Relaxed surfaces of RbAgPS3 (P-1)

Miller indices refer to the conventional cell with roughly a = 6.5 Å, b = 14.2 Å, c = 7.0 Å, alpha = 90.0°, beta = 93.4°, gamma = 96.0°. A slab's termination, or an adsorbate's site, needn't be the most stable one. Unless it was free, the lattice is the bulk crystal's, which may come from another functional.

A (010) slab (4 Ag, 4 P, 4 Rb and 12 S atoms), relaxed in r2SCAN with the first 10 atoms held:
24
Lattice="6.4709 0 0 -0.4038 7.0104 0 0 0 28.0433" pbc="T T F"
S 2.227 5.58 11.409
P 3.221 3.8 11.53
S 2.102 2.255 12.238
S 4.922 4.019 12.595
Rb 4.928 0.546 12.989
Rb 1.044 4.046 15.041
S 1.282 0.452 15.338
S 4.572 5.7 15.911
P 6.112 0.259 16.512
S 5.144 2.055 16.604
Rb 2.146 6.495 8.179
S 2.192 2.988 8.311
S 5 4.77 8.709
P 3.884 3.216 9.397
S 4.874 1.438 9.579
Ag 0.661 2.147 10.213
Ag -0.036 4.915 10.723
Ag 2.847 1.368 17.149
Ag 3.191 5.702 17.978
S 0.92 4.962 18.483
P -0.046 6.754 18.644
S 1.495 1.313 19.243
Rb 5.045 3.003 19.808
S 4.765 6.563 19.79

A (011) slab (8 Ag, 8 P, 8 Rb and 24 S atoms), relaxed in r2SCAN:
48
Lattice="6.4709 0 0 0.619 15.8318 0 0 0 27.2046" pbc="T T F"
S 5.273 4.802 8.204
Rb 6.416 8.58 8.313
S 6.097 13.607 8.404
Rb 5.363 1.183 9.109
Ag 1.065 4.514 9.112
S 2.594 6.573 9.089
S 2.398 10.798 9.12
Ag 4.562 11.916 9.291
P 4.262 5.65 9.755
S 2.39 14.895 9.782
S 2.472 2.692 10.076
P 0.741 13.774 10.084
P 1.386 11.654 10.673
S 5.357 6.92 10.918
S 6.167 10.601 11.029
P 3.593 3.98 11.182
Ag 3.925 13.696 11.455
S 6.211 14.524 11.722
S 5.281 3.1 11.86
Ag 0.358 5.168 11.85
Rb 2.55 8.421 12.049
S 2.49 11.879 12.367
S 2.608 4.856 12.74
Rb 1.482 0.852 12.988
Rb 6.012 11.876 14.217
S 4.886 7.872 14.465
S 5.004 0.848 14.837
Rb 4.944 4.307 15.156
S 2.213 9.628 15.344
Ag 0.665 7.56 15.354
S 1.902 14.036 15.483
Ag 4.188 14.863 15.749
P 3.901 8.748 16.022
S 1.327 2.126 16.176
S 2.137 5.807 16.286
P 6.108 1.073 16.531
S 5.021 10.036 17.128
P 0.901 14.785 17.12
P 3.232 7.077 17.45
S 5.723 13.665 17.422
Ag 2.931 0.811 17.914
S 5.096 1.929 18.085
S 4.9 6.154 18.116
Ag 6.428 8.214 18.092
Rb 2.131 11.545 18.096
S 2.015 14.952 18.8
Rb 1.077 4.147 18.891
S 2.22 7.925 19
